Relaxed surfaces of BaAl2Te4 (Cccm)

Miller indices refer to the conventional cell with roughly a = 6.7 Å, b = 12.1 Å, c = 12.1 Å. A slab's termination, or an adsorbate's site, needn't be the most stable one. Unless it was free, the lattice is the bulk crystal's, which may come from another functional.

A (011) slab (12 Al, 6 Ba and 24 Te atoms), relaxed in r2SCAN+rVV10:
42
Lattice="6.7198 0 0 0 17.1347 0 0 0 27.2348" pbc="T T F"
Te 1.457 4.936 7.825
Te 4.857 7.822 7.834
Te 1.903 13.504 7.825
Te 5.223 16.39 7.834
Al 3.207 6.309 9.212
Al 0.152 14.876 9.212
Al 6.567 6.436 9.264
Al 3.513 15.003 9.264
Ba 0.002 2.081 9.452
Ba 3.357 10.648 9.452
Te 4.926 4.931 10.696
Te 1.596 7.799 10.714
Te 5.154 13.498 10.696
Te 1.764 16.367 10.714
Te 5.102 0.627 12.213
Te 1.658 3.529 12.198
Te 4.977 9.194 12.213
Te 1.702 12.096 12.198
Al 3.358 2.046 13.555
Ba 3.289 6.368 13.617
Al 0.002 10.613 13.555
Ba 0.071 14.936 13.617
Al 0.002 2.124 13.68
Al 3.358 10.691 13.68
Te 1.702 0.64 15.037
Te 4.977 3.543 15.022
Te 1.658 9.208 15.037
Te 5.102 12.11 15.022
Te 1.596 4.938 16.521
Te 4.926 7.806 16.539
Te 1.764 13.505 16.521
Te 5.154 16.374 16.539
Ba 3.357 2.089 17.783
Ba 0.002 10.656 17.783
Al 6.567 6.301 17.971
Al 3.207 6.428 18.022
Al 3.513 14.868 17.971
Al 0.152 14.996 18.022
Te 4.857 4.914 19.4
Te 1.457 7.8 19.41
Te 5.223 13.482 19.4
Te 1.903 16.368 19.41

A (023) slab (16 Al, 8 Ba and 32 Te atoms), relaxed in r2SCAN+rVV10 with the first 27 atoms held:
56
Lattice="6.7198 0 0 3.3599 21.8301 0 0 0 30.9416" pbc="T T F"
Te 8.354 19.283 12.393
Te 5.04 1.926 12.943
Al 3.364 9.149 12.916
Al 6.716 9.249 12.982
Te 5.04 16.472 12.955
Te 5.086 20.945 13.505
Ba 6.72 4.999 13.79
Te 1.726 10.882 14.074
Al 6.716 0.748 14.597
Te 5.04 8.071 14.636
Te 8.4 15.355 14.625
Al 3.364 0.848 14.664
Te 4.994 12.545 15.186
Ba 6.72 18.428 15.471
Te 1.634 2.481 15.756
Te 1.68 6.955 16.306
Al 6.724 14.178 16.278
Al 3.356 14.277 16.345
Te 8.4 21.5 16.317
Te 5.086 4.144 16.867
Ba 3.36 10.027 17.152
Te 5.086 15.911 17.437
Al 3.356 5.777 17.959
Al 6.724 5.877 18.026
Te 8.4 13.1 17.998
Te 5.04 20.384 17.987
Te 8.354 17.573 18.548
Te 1.368 5.17 7.779
Te 4.712 2.355 8.237
Ba 6.474 7.904 9.103
Al 6.449 3.887 9.441
Al 3.084 4.021 9.426
Te 5.111 18.708 9.545
Te 8.52 15.907 10.111
Ba 6.716 21.726 10.577
Te 4.804 5.575 10.711
Te 1.467 2.88 11.133
Te 5.026 10.333 11.168
Al 6.754 17.509 11.22
Al 3.401 17.668 11.255
Te 1.637 7.507 11.786
Ba 3.348 13.53 12.307
Ba 6.722 1.617 18.781
Te 4.977 7.473 19.087
Te 5.017 12.093 19.484
Te 1.668 4.62 19.612
Al 3.39 19.19 19.698
Al 6.753 19.333 19.733
Te 1.682 9.308 20.093
Ba 6.631 14.976 20.476
Te 8.508 20.964 20.795
Al 6.69 10.934 21.256
Al 3.345 10.978 21.29
Te 5.101 18.156 21.381
Te 8.355 12.707 22.325
Te 5.019 9.94 22.924
